Relaxed structures from a DFT study of a neutral P atom on Si's site in Cl-covered Si(110)

They can include metastable forms and reference structures, such as a clean host or a free molecule. Learned potentials proposed many of the starting structures, and made any amorphous part.

A slab (Cl12H12PSi107, net moment 1 μB), relaxed in r2SCAN+rVV10 with the first 24 atoms held:
132
Lattice="11.5311 0 0 0 10.8716 0 0 0 30" pbc="T T F"
H 0 0.499 6
H 3.844 0.499 6
H 7.687 0.499 6
H 1.922 3.578 6
H 5.766 3.578 6
H 9.609 3.578 6
H 0 5.934 6
H 3.844 5.934 6
H 7.687 5.934 6
H 1.922 9.014 6
H 5.766 9.014 6
H 9.609 9.014 6
Si 0 1.359 7.217
Si 3.844 1.359 7.217
Si 7.687 1.359 7.217
Si 1.922 2.718 7.217
Si 5.766 2.718 7.217
Si 9.609 2.718 7.217
Si 0 6.795 7.217
Si 3.844 6.795 7.217
Si 7.687 6.795 7.217
Si 1.922 8.154 7.217
Si 5.766 8.154 7.217
Si 9.609 8.154 7.217
Si 0 -0.001 9.129
Si 1.922 4.077 9.133
Si 5.766 4.079 9.126
Si 9.609 4.077 9.133
Si 0 5.435 9.13
Si 3.843 5.435 9.129
Si 7.688 5.435 9.129
Si 1.921 9.512 9.133
Si 5.766 9.512 9.133
Si 9.61 9.512 9.133
Si 3.843 10.869 9.128
Si 7.688 10.869 9.128
Si 0 1.359 11.047
Si 3.843 1.358 11.044
Si 7.688 1.358 11.044
Si 5.766 2.716 11.041
Si 0 6.794 11.049
Si 3.843 6.796 11.046
Si 7.688 6.796 11.046
Si 1.922 2.717 11.054
Si 9.609 2.717 11.054
Si 1.921 8.154 11.055
Si 5.766 8.154 11.056
Si 9.61 8.154 11.055
Si 0 0.002 12.968
Si 3.842 0.001 12.964
Si 7.689 0.001 12.964
Si 1.921 4.074 12.981
Si 5.766 4.076 12.958
Si 9.61 4.074 12.981
Si 0 5.434 12.968
Si 3.843 5.434 12.963
Si 7.688 5.434 12.963
Si 1.92 9.513 12.98
Si 5.766 9.514 12.98
Si 9.611 9.513 12.98
Si 0 1.355 14.891
Si 3.842 1.361 14.88
Si 7.689 1.361 14.88
Si 1.918 2.721 14.913
Si 5.766 2.718 14.875
Si 9.613 2.721 14.913
Si 0 6.792 14.887
Si 3.841 6.795 14.88
Si 7.69 6.795 14.88
Si 1.92 8.152 14.906
Si 5.766 8.152 14.905
Si 9.611 8.152 14.906
Si 1.917 4.082 16.845
Si 5.766 4.084 16.787
Si 9.614 4.082 16.845
Si 3.842 5.438 16.794
Si 7.689 5.438 16.794
Si 0 5.453 16.817
Si 1.925 9.502 16.841
Si 5.766 9.509 16.835
Si 9.606 9.502 16.841
Si 0 10.861 16.805
Si 3.84 10.863 16.788
Si 7.691 10.863 16.788
Si 0 1.352 18.714
Si 3.844 1.363 18.684
Si 7.687 1.363 18.685
Si 5.765 2.704 18.685
Si 0 6.83 18.728
Si 3.855 6.785 18.716
Si 7.676 6.785 18.716
Si 1.918 2.711 18.773
Si 9.613 2.711 18.773
Si 1.943 8.162 18.794
Si 5.766 8.152 18.773
Si 9.588 8.162 18.794
Si 3.881 0.033 20.604
Si 7.65 0.033 20.604
Si 5.765 3.979 20.648
Si 0 5.433 20.6
Si 3.872 5.37 20.584
Si 7.659 5.37 20.584
Si 0 10.836 20.6
Si 1.916 4.095 20.697
Si 9.615 4.095 20.697
Si 1.956 9.548 20.729
Si 5.766 9.526 20.706
Si 9.575 9.548 20.729
Si 0 1.355 22.449
Si 3.865 6.751 22.444
Si 7.666 6.751 22.444
Si 3.923 1.456 22.453
Si 7.608 1.456 22.453
Si 0 6.819 22.462
Si 1.932 2.675 22.581
Si 9.599 2.675 22.581
Si 1.953 8.073 22.58
Si 5.765 8.075 22.569
Si 9.578 8.073 22.58
P 5.766 2.8 22.689
Cl 3.884 0.284 24.118
Cl 7.647 0.284 24.118
Cl 3.935 5.616 24.148
Cl 7.596 5.616 24.148
Cl 0 0.249 24.172
Cl 0 5.749 24.207
Cl 1.893 3.196 24.569
Cl 9.638 3.196 24.569
Cl 1.989 8.616 24.567
Cl 5.766 8.611 24.557
Cl 9.542 8.616 24.567
Cl 5.766 2.937 24.912

A slab (Cl12H12PSi107, net moment 1 μB), relaxed in r2SCAN+rVV10 with the first 24 atoms held:
132
Lattice="11.5311 0 0 0 10.8716 0 0 0 30" pbc="T T F"
H 0 0.499 6
H 3.844 0.499 6
H 7.687 0.499 6
H 1.922 3.578 6
H 5.766 3.578 6
H 9.609 3.578 6
H 0 5.934 6
H 3.844 5.934 6
H 7.687 5.934 6
H 1.922 9.014 6
H 5.766 9.014 6
H 9.609 9.014 6
Si 0 1.359 7.217
Si 3.844 1.359 7.217
Si 7.687 1.359 7.217
Si 1.922 2.718 7.217
Si 5.766 2.718 7.217
Si 9.609 2.718 7.217
Si 0 6.795 7.217
Si 3.844 6.795 7.217
Si 7.687 6.795 7.217
Si 1.922 8.154 7.217
Si 5.766 8.154 7.217
Si 9.609 8.154 7.217
Si 0 0 9.132
Si 3.844 -0.001 9.131
Si 7.687 -0.001 9.131
Si 1.922 4.078 9.128
Si 5.766 4.078 9.13
Si 9.609 4.078 9.128
Si 0 5.435 9.131
Si 3.844 5.435 9.131
Si 7.687 5.435 9.131
Si 1.922 9.514 9.128
Si 5.766 9.513 9.13
Si 9.609 9.514 9.128
Si 1.922 2.717 11.045
Si 5.766 2.717 11.047
Si 9.609 2.717 11.045
Si 1.922 8.152 11.044
Si 5.766 8.152 11.046
Si 9.609 8.152 11.044
Si 0 1.36 11.051
Si 3.844 1.36 11.051
Si 7.687 1.36 11.051
Si 0 6.795 11.05
Si 3.844 6.795 11.051
Si 7.687 6.795 11.052
Si 0 -0.001 12.973
Si 1.921 4.075 12.963
Si 5.766 4.078 12.966
Si 9.61 4.075 12.963
Si 0 5.436 12.973
Si 3.842 5.435 12.973
Si 7.689 5.435 12.973
Si 1.922 9.511 12.96
Si 5.766 9.51 12.964
Si 9.609 9.511 12.961
Si 3.844 10.869 12.971
Si 7.687 10.869 12.971
Si 0 1.352 14.903
Si 3.843 1.358 14.893
Si 7.689 1.358 14.893
Si 1.92 2.709 14.875
Si 5.766 2.706 14.879
Si 9.611 2.709 14.875
Si 0 6.795 14.896
Si 3.843 6.798 14.895
Si 7.689 6.798 14.895
Si 1.921 8.15 14.874
Si 5.766 8.15 14.885
Si 9.61 8.15 14.874
Si 3.849 0.006 16.822
Si 7.683 0.006 16.822
Si 1.92 4.069 16.788
Si 5.766 4.09 16.778
Si 9.612 4.069 16.787
Si 0.001 5.429 16.819
Si 3.842 5.434 16.818
Si 7.69 5.434 16.818
Si 1.928 9.505 16.792
Si 5.766 9.513 16.799
Si 9.604 9.505 16.792
Si 0 10.858 16.826
Si 1.914 2.704 18.695
Si 5.766 2.698 18.661
Si 9.619 2.704 18.695
Si 0.001 6.789 18.746
Si 3.854 6.786 18.749
Si 7.679 6.786 18.749
Si 1.925 8.129 18.695
Si 5.766 8.14 18.704
Si 9.608 8.128 18.696
Si 0.001 1.349 18.75
Si 3.837 1.365 18.758
Si 7.695 1.365 18.758
P 5.767 4.111 20.503
Si 1.916 4.084 20.577
Si 9.618 4.084 20.577
Si 1.924 9.515 20.568
Si 5.766 9.512 20.602
Si 9.609 9.515 20.568
Si 0.001 5.439 20.679
Si 3.834 5.416 20.678
Si 7.699 5.416 20.678
Si 0.001 10.842 20.672
Si 3.844 10.841 20.658
Si 7.689 10.841 20.658
Si 5.767 2.726 22.302
Si 1.901 2.707 22.433
Si 9.632 2.707 22.433
Si 1.934 8.133 22.422
Si 9.599 8.133 22.423
Si 0.001 1.387 22.55
Si 3.837 1.443 22.477
Si 7.696 1.443 22.477
Si 5.767 8.137 22.478
Si 3.855 6.828 22.571
Si 7.678 6.828 22.571
Si 0.001 6.857 22.561
Cl 5.767 3.935 23.942
Cl 1.919 3.736 24.201
Cl 9.614 3.737 24.201
Cl 1.988 9.229 24.156
Cl 9.546 9.229 24.157
Cl 5.767 9.141 24.26
Cl 0.001 0.828 24.529
Cl 3.966 0.914 24.46
Cl 7.568 0.914 24.46
Cl 0.001 6.295 24.541
Cl 3.79 6.294 24.559
Cl 7.743 6.294 24.559

A slab (Cl12H12PSi107, net moment 1 μB), relaxed in r2SCAN+rVV10 with the first 24 atoms held:
132
Lattice="11.5311 0 0 0 10.8716 0 0 0 30" pbc="T T F"
H 0 0.499 6
H 3.844 0.499 6
H 7.687 0.499 6
H 1.922 3.578 6
H 5.766 3.578 6
H 9.609 3.578 6
H 0 5.934 6
H 3.844 5.934 6
H 7.687 5.934 6
H 1.922 9.014 6
H 5.766 9.014 6
H 9.609 9.014 6
Si 0 1.359 7.217
Si 3.844 1.359 7.217
Si 7.687 1.359 7.217
Si 1.922 2.718 7.217
Si 5.766 2.718 7.217
Si 9.609 2.718 7.217
Si 0 6.795 7.217
Si 3.844 6.795 7.217
Si 7.687 6.795 7.217
Si 1.922 8.154 7.217
Si 5.766 8.154 7.217
Si 9.609 8.154 7.217
Si 3.844 0 9.131
Si 7.687 0 9.131
Si 1.922 4.079 9.128
Si 5.766 4.078 9.131
Si 9.609 4.079 9.128
Si 0 5.435 9.13
Si 3.844 5.434 9.131
Si 7.687 5.434 9.131
Si 1.922 9.515 9.128
Si 5.765 9.515 9.127
Si 9.609 9.515 9.128
Si 0 10.87 9.13
Si 0 1.359 11.05
Si 3.843 1.361 11.049
Si 7.688 1.361 11.049
Si 1.921 2.719 11.045
Si 9.61 2.719 11.045
Si 0 6.796 11.049
Si 3.844 6.796 11.05
Si 7.687 6.796 11.05
Si 1.922 8.153 11.043
Si 5.765 8.154 11.043
Si 9.609 8.153 11.043
Si 5.765 2.718 11.051
Si 1.92 4.084 12.959
Si 5.765 4.085 12.973
Si 9.61 4.084 12.959
Si 0 5.442 12.975
Si 3.842 5.436 12.972
Si 7.688 5.436 12.972
Si 1.923 9.515 12.959
Si 5.765 9.515 12.961
Si 9.608 9.515 12.959
Si 0 10.869 12.97
Si 3.843 10.869 12.967
Si 7.688 10.869 12.967
Si -0.001 1.364 14.888
Si 3.841 1.359 14.886
Si 7.689 1.359 14.886
Si 1.92 2.724 14.873
Si 5.765 2.708 14.88
Si 9.61 2.724 14.873
Si 0 6.809 14.896
Si 3.849 6.788 14.897
Si 7.681 6.788 14.897
Si 1.928 8.163 14.88
Si 5.765 8.152 14.875
Si 9.602 8.163 14.88
Si -0.001 0.01 16.814
Si 3.858 0.009 16.812
Si 7.672 0.009 16.812
Si 1.915 4.089 16.785
Si 5.765 4.094 16.773
Si 9.615 4.089 16.784
Si -0.001 5.447 16.814
Si 3.837 5.434 16.831
Si 7.693 5.434 16.831
Si 1.923 9.536 16.789
Si 5.765 9.516 16.783
Si 9.606 9.536 16.789
Si -0.001 1.364 18.744
Si 3.84 1.363 18.747
Si 7.688 1.364 18.746
Si 1.924 2.736 18.696
P 5.764 2.714 18.668
Si 9.605 2.736 18.696
Si -0.001 6.808 18.74
Si 3.838 6.807 18.743
Si 7.691 6.807 18.743
Si 1.92 8.161 18.683
Si 5.764 8.152 18.694
Si 9.609 8.161 18.683
Si 5.764 4.087 20.523
Si 1.913 4.102 20.587
Si 9.616 4.102 20.587
Si 3.839 5.416 20.646
Si 7.689 5.416 20.646
Si 1.925 9.55 20.556
Si 5.764 9.524 20.587
Si 9.603 9.55 20.556
Si 11.53 5.44 20.668
Si 3.857 10.866 20.673
Si 7.671 10.866 20.673
Si 11.53 10.868 20.668
Si 1.915 2.716 22.447
Si 5.764 2.68 22.366
Si 9.614 2.716 22.447
Si 5.764 8.136 22.444
Si 1.934 8.154 22.408
Si 9.594 8.155 22.408
Si 3.837 1.419 22.542
Si 7.691 1.419 22.542
Si 11.53 1.414 22.546
Si 3.848 6.838 22.531
Si 7.681 6.838 22.531
Si 11.53 6.879 22.527
Cl 5.764 3.846 24.047
Cl 1.91 3.738 24.219
Cl 9.618 3.738 24.219
Cl 1.961 9.203 24.166
Cl 5.764 9.164 24.212
Cl 9.567 9.202 24.166
Cl 11.529 0.823 24.515
Cl 3.882 0.866 24.521
Cl 7.647 0.866 24.521
Cl 3.806 6.284 24.512
Cl 7.722 6.284 24.512
Cl 11.529 6.3 24.499

A slab (Cl12H12PSi107, net moment 1 μB), relaxed in r2SCAN+rVV10 with the first 24 atoms held:
132
Lattice="11.5311 0 0 0 10.8716 0 0 0 30" pbc="T T F"
H 0 0.499 6
H 3.844 0.499 6
H 7.687 0.499 6
H 1.922 3.578 6
H 5.766 3.578 6
H 9.609 3.578 6
H 0 5.934 6
H 3.844 5.934 6
H 7.687 5.934 6
H 1.922 9.014 6
H 5.766 9.014 6
H 9.609 9.014 6
Si 0 1.359 7.217
Si 3.844 1.359 7.217
Si 7.687 1.359 7.217
Si 1.922 2.718 7.217
Si 5.766 2.718 7.217
Si 9.609 2.718 7.217
Si 0 6.795 7.217
Si 3.844 6.795 7.217
Si 7.687 6.795 7.217
Si 1.922 8.154 7.217
Si 5.766 8.154 7.217
Si 9.609 8.154 7.217
Si 1.921 4.078 9.128
Si 5.766 4.077 9.134
Si 9.61 4.078 9.128
Si 0 5.436 9.131
Si 3.843 5.433 9.13
Si 7.688 5.433 9.13
Si 1.922 9.514 9.128
Si 5.766 9.514 9.127
Si 9.609 9.514 9.128
Si 0 10.87 9.13
Si 3.844 10.87 9.13
Si 7.687 10.87 9.13
Si 1.92 2.711 11.04
Si 9.611 2.711 11.04
Si 3.843 6.797 11.045
Si 7.688 6.797 11.045
Si 1.924 8.154 11.044
Si 5.765 8.152 11.043
Si 9.607 8.154 11.043
Si 0 1.351 11.053
Si 3.843 1.358 11.051
Si 7.688 1.358 11.051
Si 5.765 2.71 11.056
Si 0 6.798 11.05
Si 3.851 0.005 12.974
Si 7.68 0.005 12.974
Si 1.92 4.069 12.956
Si 5.765 4.085 12.969
Si 9.61 4.069 12.956
Si 0 5.429 12.966
Si 3.84 5.433 12.962
Si 7.69 5.433 12.962
Si 1.929 9.504 12.967
Si 5.765 9.512 12.959
Si 9.602 9.504 12.967
Si 0 10.857 12.973
Si 0 1.343 14.892
Si 3.837 1.358 14.908
Si 7.693 1.358 14.908
Si 1.915 2.702 14.867
Si 5.765 2.704 14.872
Si 9.615 2.702 14.867
Si 0 6.781 14.89
Si 3.857 6.781 14.886
Si 7.673 6.781 14.886
Si 1.924 8.128 14.876
Si 5.765 8.146 14.869
Si 9.606 8.128 14.876
Si 1.925 4.047 16.784
Si 9.605 4.047 16.784
P 5.765 4.066 16.775
Si -0.001 5.428 16.817
Si 3.842 5.429 16.816
Si 7.687 5.429 16.816
Si 1.92 9.493 16.78
Si 5.765 9.5 16.787
Si 9.609 9.493 16.779
Si -0.001 10.855 16.817
Si 3.838 10.855 16.816
Si 7.691 10.855 16.815
Si -0.001 1.342 18.748
Si 3.838 1.358 18.727
Si 7.691 1.358 18.726
Si 1.914 2.696 18.694
Si 5.764 2.704 18.663
Si 9.614 2.696 18.694
Si -0.001 6.781 18.747
Si 1.924 8.12 18.675
Si 5.764 8.139 18.698
Si 9.605 8.12 18.674
Si 3.856 6.779 18.755
Si 7.672 6.779 18.755
Si 5.764 4.105 20.528
Si 9.598 9.519 20.55
Si 1.917 4.083 20.574
Si 9.612 4.083 20.574
Si 1.93 9.519 20.55
Si 5.764 9.519 20.582
Si -0.001 5.416 20.673
Si 3.838 5.415 20.678
Si 7.691 5.414 20.679
Si 11.53 10.836 20.664
Si 3.851 10.857 20.659
Si 7.678 10.857 20.658
Si 1.915 2.696 22.43
Si 5.764 2.697 22.37
Si 9.613 2.696 22.43
Si 1.926 8.146 22.417
Si 5.764 8.134 22.446
Si 9.602 8.146 22.416
Si 3.843 1.415 22.529
Si 7.685 1.414 22.529
Si 11.529 1.395 22.54
Si 11.529 6.859 22.536
Si 3.839 6.845 22.552
Si 7.688 6.845 22.553
Cl 5.765 3.823 24.081
Cl 1.911 3.751 24.183
Cl 9.617 3.751 24.183
Cl 1.932 9.219 24.159
Cl 5.764 9.175 24.207
Cl 9.598 9.22 24.158
Cl -0.001 0.849 24.524
Cl 3.879 0.863 24.51
Cl 7.65 0.863 24.509
Cl 3.813 6.291 24.533
Cl 7.716 6.292 24.534
Cl 11.53 6.297 24.514

A slab (Cl12H12PSi107, net moment 1 μB), relaxed in r2SCAN+rVV10 with the first 24 atoms held:
132
Lattice="11.5311 0 0 0 10.8716 0 0 0 30" pbc="T T F"
H 0 0.499 6
H 3.844 0.499 6
H 7.687 0.499 6
H 1.922 3.578 6
H 5.766 3.578 6
H 9.609 3.578 6
H 0 5.934 6
H 3.844 5.934 6
H 7.687 5.934 6
H 1.922 9.014 6
H 5.766 9.014 6
H 9.609 9.014 6
Si 0 1.359 7.217
Si 3.844 1.359 7.217
Si 7.687 1.359 7.217
Si 1.922 2.718 7.217
Si 5.766 2.718 7.217
Si 9.609 2.718 7.217
Si 0 6.795 7.217
Si 3.844 6.795 7.217
Si 7.687 6.795 7.217
Si 1.922 8.154 7.217
Si 5.766 8.154 7.217
Si 9.609 8.154 7.217
Si 3.85 0.007 9.132
Si 7.68 0.007 9.132
Si 1.92 4.075 9.128
Si 5.765 4.087 9.135
Si 9.611 4.075 9.128
Si 0 5.433 9.126
Si 3.841 5.433 9.125
Si 7.69 5.433 9.125
Si 1.928 9.51 9.134
Si 5.765 9.516 9.127
Si 9.603 9.51 9.134
Si 0 10.862 9.128
Si -0.001 1.348 11.043
Si 1.915 2.709 11.041
Si 5.765 2.71 11.045
Si 9.615 2.709 11.041
Si 0 6.79 11.041
Si 3.858 6.789 11.038
Si 7.672 6.789 11.038
Si 9.606 8.138 11.05
Si 5.765 8.156 11.042
Si 3.837 1.363 11.058
Si 7.693 1.363 11.058
Si 1.925 8.138 11.05
Si 1.925 4.057 12.962
P 5.764 4.076 12.955
Si 9.604 4.057 12.962
Si -0.001 5.439 12.961
Si 3.843 5.439 12.964
Si 7.686 5.44 12.964
Si 1.921 9.502 12.961
Si 5.764 9.511 12.963
Si 9.608 9.502 12.961
Si -0.001 10.865 12.963
Si 3.838 10.866 12.962
Si 7.691 10.866 12.962
Si 3.836 1.37 14.861
Si 7.691 1.37 14.861
Si 11.529 1.354 14.88
Si 1.914 2.713 14.884
Si 5.763 2.716 14.87
Si 9.614 2.713 14.884
Si 3.857 6.792 14.887
Si 7.671 6.791 14.887
Si 11.529 6.792 14.881
Si 1.923 8.138 14.871
Si 9.605 8.138 14.871
Si 5.764 8.157 14.886
Si 3.849 0.015 16.791
Si 7.678 0.016 16.791
Si 1.918 4.079 16.801
Si 5.763 4.097 16.778
Si 9.609 4.079 16.8
Si 3.838 5.443 16.807
Si 7.689 5.443 16.806
Si 11.529 5.439 16.802
Si 1.927 9.515 16.785
Si 5.764 9.522 16.8
Si 9.6 9.515 16.785
Si 11.529 10.867 16.795
Si 3.84 1.372 18.709
Si 7.686 1.372 18.709
Si 11.529 1.365 18.711
Si 1.918 2.717 18.716
Si 5.763 2.716 18.688
Si 9.609 2.717 18.716
Si 3.84 6.812 18.719
Si 7.686 6.812 18.719
Si 11.529 6.813 18.711
Si 1.921 8.161 18.709
Si 5.763 8.158 18.716
Si 9.605 8.161 18.709
Si 1.918 4.103 20.614
Si 5.763 4.103 20.592
Si 9.609 4.103 20.614
Si 3.841 5.429 20.618
Si 7.686 5.429 20.617
Si 11.529 5.433 20.614
Si 1.92 9.539 20.611
Si 5.763 9.537 20.619
Si 9.607 9.539 20.611
Si 3.842 10.865 20.611
Si 7.684 10.865 20.612
Si 11.529 10.866 20.618
Si 3.841 1.403 22.47
Si 7.685 1.404 22.47
Si 11.529 1.402 22.48
Si 1.919 2.697 22.476
Si 5.763 2.696 22.453
Si 9.607 2.697 22.476
Si 3.841 6.836 22.481
Si 7.685 6.836 22.481
Si 11.529 6.839 22.476
Si 1.921 8.132 22.473
Si 5.763 8.131 22.482
Si 9.606 8.132 22.473
Cl 5.762 3.517 24.329
Cl 3.853 0.608 24.356
Cl 7.674 0.609 24.357
Cl 11.528 0.611 24.368
Cl 1.923 3.496 24.361
Cl 9.604 3.496 24.361
Cl 3.832 6.049 24.372
Cl 7.694 6.048 24.371
Cl 11.529 6.041 24.361
Cl 1.919 8.941 24.354
Cl 5.764 8.927 24.368
Cl 9.607 8.94 24.354

A slab (Cl11H12PSi107), relaxed in r2SCAN+rVV10 with the first 24 atoms held:
131
Lattice="11.5311 0 0 0 10.8716 0 0 0 30" pbc="T T F"
H 0 0.499 6
H 3.844 0.499 6
H 7.687 0.499 6
H 1.922 3.578 6
H 5.766 3.578 6
H 9.609 3.578 6
H 0 5.934 6
H 3.844 5.934 6
H 7.687 5.934 6
H 1.922 9.014 6
H 5.766 9.014 6
H 9.609 9.014 6
Si 0 1.359 7.217
Si 3.844 1.359 7.217
Si 7.687 1.359 7.217
Si 1.922 2.718 7.217
Si 5.766 2.718 7.217
Si 9.609 2.718 7.217
Si 0 6.795 7.217
Si 3.844 6.795 7.217
Si 7.687 6.795 7.217
Si 1.922 8.154 7.217
Si 5.766 8.154 7.217
Si 9.609 8.154 7.217
Si 0 -0.001 9.129
Si 1.922 4.078 9.131
Si 5.765 4.078 9.127
Si 9.609 4.077 9.131
Si 0 5.436 9.132
Si 3.843 5.435 9.129
Si 7.688 5.435 9.129
Si 1.921 9.513 9.131
Si 5.765 9.514 9.131
Si 9.61 9.512 9.131
Si 3.843 10.87 9.13
Si 7.688 10.87 9.13
Si 0 1.359 11.047
Si 3.843 1.358 11.049
Si 7.688 1.358 11.049
Si 5.765 2.715 11.042
Si 3.843 6.796 11.046
Si 7.688 6.796 11.046
Si 1.921 2.717 11.051
Si 9.609 2.717 11.051
Si 0 6.794 11.054
Si 1.921 8.154 11.052
Si 5.765 8.155 11.051
Si 9.61 8.154 11.052
Si 0 0.001 12.968
Si 3.841 0.001 12.973
Si 7.69 0.001 12.973
Si 1.921 4.076 12.975
Si 5.765 4.076 12.957
Si 9.61 4.076 12.975
Si 0 5.435 12.977
Si 3.843 5.435 12.963
Si 7.687 5.435 12.963
Si 1.92 9.512 12.976
Si 5.765 9.515 12.975
Si 9.611 9.512 12.976
Si 0 1.357 14.889
Si 3.84 1.362 14.894
Si 7.691 1.362 14.894
Si 1.917 2.722 14.902
Si 5.765 2.716 14.874
Si 9.613 2.722 14.902
Si 0 6.79 14.904
Si 3.842 6.794 14.882
Si 7.689 6.795 14.882
Si 1.92 8.15 14.898
Si 5.765 8.154 14.896
Si 9.611 8.15 14.899
Si 1.915 4.079 16.831
Si 5.765 4.08 16.783
Si 9.615 4.079 16.831
Si 3.841 5.434 16.797
Si 7.689 5.435 16.797
Si 0 5.453 16.844
Si 1.922 9.505 16.825
Si 5.765 9.516 16.819
Si 9.609 9.505 16.825
Si 0 10.864 16.805
Si 3.836 10.867 16.811
Si 7.694 10.867 16.811
Si 0 1.343 18.726
Si 3.838 1.355 18.728
Si 7.693 1.355 18.729
Si 5.765 2.689 18.669
Si 3.851 6.795 18.711
Si 7.68 6.795 18.711
Si 5.765 8.156 18.74
Si 1.913 2.71 18.752
Si 9.618 2.71 18.752
Si 0 6.832 18.768
Si 1.941 8.166 18.767
Si 9.59 8.166 18.768
Si 5.766 4.013 20.578
Si 3.863 5.383 20.582
Si 7.668 5.383 20.582
Si 0 10.817 20.616
Si 3.877 0.031 20.675
Si 7.654 0.031 20.675
Si 1.906 4.107 20.654
Si 9.624 4.107 20.654
Si 0 5.462 20.679
Si 1.962 9.536 20.696
Si 5.765 9.528 20.661
Si 9.568 9.536 20.697
Si 0 1.362 22.447
Si 3.978 1.539 22.479
Si 7.553 1.539 22.479
Si 1.933 2.688 22.515
Si 9.598 2.688 22.514
Si 3.877 6.744 22.463
Si 7.654 6.744 22.463
Si 5.765 8.089 22.507
P 5.766 2.939 22.559
Si 0 6.867 22.568
Si 1.978 8.092 22.555
Si 9.553 8.092 22.555
Cl 3.995 5.714 24.236
Cl 7.535 5.714 24.236
Cl -0.001 0.395 24.254
Cl 4.017 0.699 24.346
Cl 7.515 0.699 24.346
Cl 1.812 3.404 24.433
Cl 9.72 3.405 24.432
Cl 5.766 8.832 24.419
Cl 0.001 6.062 24.454
Cl 2.139 8.865 24.45
Cl 9.392 8.864 24.451
